Relaxed surfaces of GeAs2Te4 (R-3m)

Miller indices refer to the conventional cell with roughly a = 4.1 Å, c = 41.0 Å. A slab's termination, or an adsorbate's site, needn't be the most stable one. Unless it was free, the lattice is the bulk crystal's, which may come from another functional.

A (0001) slab (2 As, 1 Ge and 4 Te atoms), relaxed in r2SCAN+rVV10:
7
Lattice="4.0232 0 0 -2.0116 3.4842 0 0 0 24.4285" pbc="T T F"
Te 0 0 6.999
As 0 2.323 8.57
Te 2.012 1.161 10.456
Ge 0 0 12.214
Te 0 2.323 13.972
As 2.012 1.161 15.859
Te 0 0 17.43

A (0001) slab (4 As, 2 Ge and 8 Te atoms), relaxed in r2SCAN+rVV10 with the first 8 atoms held:
14
Lattice="4.0232 0 0 -2.0116 3.4842 0 0 0 37.3932" pbc="T T F"
Ge 0 0 12.214
Te 0 2.323 13.94
As 2.012 1.161 15.758
Te 0 0 17.298
Te 0 2.323 20.095
As 2.012 1.161 21.635
Te 0 0 23.453
Ge 0 2.323 25.179
Te 0 0 6.995
As 0 2.323 8.565
Te 2.012 1.161 10.46
Te 2.012 1.161 26.933
As 0 0 28.828
Te 0 2.323 30.398
